Relaxed structures: LiScTe2

In LiScTe2, every Sc atom was replaced by Ti or In. Each began in the structure of LiScTe2, and the atoms and the lattice relaxed within its symmetry.

LiScTe2 (P-3m1), relaxed in LDA (VASP):
{"group": "P-3m1", "cell": {"a": 4.045, "c": 6.755}, "sites": [["Li", "1a", 0, 0, 0], ["Sc", "1b", 0, 0, 0.5], ["Te", "2d", "1/3", "2/3", 0.2502]]}

LiScTe2 (P-3m1), relaxed in GAM (VASP):
{"group": "P-3m1", "cell": {"a": 4.228, "c": 7.151}, "sites": [["Li", "1a", 0, 0, 0], ["Sc", "1b", 0, 0, 0.5], ["Te", "2d", "1/3", "2/3", 0.2608]]}

LiScTe2 (P-3m1), relaxed in HSE06 (our DFT code):
{"group": "P-3m1", "cell": {"a": 4.132, "c": 6.943}, "sites": [["Li", "1a", 0, 0, 0], ["Sc", "1b", 0, 0, 0.5], ["Te", "2d", "1/3", "2/3", 0.2553]]}

LiTiTe2 (P-3m1), spin-polarized, relaxed in GAM (VASP):
{"group": "P-3m1", "cell": {"a": 4.069, "c": 7.054}, "sites": [["Li", "1a", 0, 0, 0], ["Te", "2d", "1/3", "2/3", 0.2658], ["Ti", "1b", 0, 0, 0.5]]}

LiTiTe2 (P-3m1), spin-polarized, relaxed in HSE06 (our DFT code):
{"group": "P-3m1", "cell": {"a": 4.05, "c": 6.82}, "sites": [["Li", "1a", 0, 0, 0], ["Te", "2d", "1/3", "2/3", 0.263], ["Ti", "1b", 0, 0, 0.5]]}

LiInTe2 (P-3m1), relaxed in PBEsol (our DFT code):
{"group": "P-3m1", "cell": {"a": 4.205, "c": 6.838}, "sites": [["In", "1b", 0, 0, 0.5], ["Li", "1a", 0, 0, 0], ["Te", "2d", "1/3", "2/3", 0.2486]]}

LiInTe2 (P-3m1), relaxed in LDA (VASP):
{"group": "P-3m1", "cell": {"a": 4.172, "c": 6.757}, "sites": [["In", "1b", 0, 0, 0.5], ["Li", "1a", 0, 0, 0], ["Te", "2d", "1/3", "2/3", 0.2465]]}

LiInTe2 (P-3m1), relaxed in GAM (VASP):
{"group": "P-3m1", "cell": {"a": 4.395, "c": 7.227}, "sites": [["In", "1b", 0, 0, 0.5], ["Li", "1a", 0, 0, 0], ["Te", "2d", "1/3", "2/3", 0.2565]]}

LiTiTe2 (P-3m1), held on the lattice of LiScTe2, spin-polarized, relaxed in r2SCAN (our DFT code):
{"group": "P-3m1", "cell": {"a": 4.149, "c": 6.985}, "sites": [["Li", "1a", 0, 0, 0], ["Te", "2d", "1/3", "2/3", 0.2698], ["Ti", "1b", 0, 0, 0.5]]}

LiTiTe2 (P-3m1), held on the lattice of LiScTe2, spin-polarized, relaxed in PBEsol (our DFT code):
{"group": "P-3m1", "cell": {"a": 4.081, "c": 6.843}, "sites": [["Li", "1a", 0, 0, 0], ["Te", "2d", "1/3", "2/3", 0.267], ["Ti", "1b", 0, 0, 0.5]]}

LiTiTe2 (P-3m1), held on the lattice of LiScTe2, spin-polarized, relaxed in LDA (VASP):
{"group": "P-3m1", "cell": {"a": 4.046, "c": 6.755}, "sites": [["Li", "1a", 0, 0, 0], ["Te", "2d", "1/3", "2/3", 0.2648], ["Ti", "1b", 0, 0, 0.5]]}

LiTiTe2 (P-3m1), held on the lattice of LiScTe2, spin-polarized, relaxed in GAM (VASP):
{"group": "P-3m1", "cell": {"a": 4.229, "c": 7.15}, "sites": [["Li", "1a", 0, 0, 0], ["Te", "2d", "1/3", "2/3", 0.2738], ["Ti", "1b", 0, 0, 0.5]]}

LiTiTe2 (P-3m1), held on the lattice of LiScTe2, spin-polarized, relaxed in HSE06 (our DFT code):
{"group": "P-3m1", "cell": {"a": 4.132, "c": 6.942}, "sites": [["Li", "1a", 0, 0, 0], ["Te", "2d", "1/3", "2/3", 0.2691], ["Ti", "1b", 0, 0, 0.5]]}
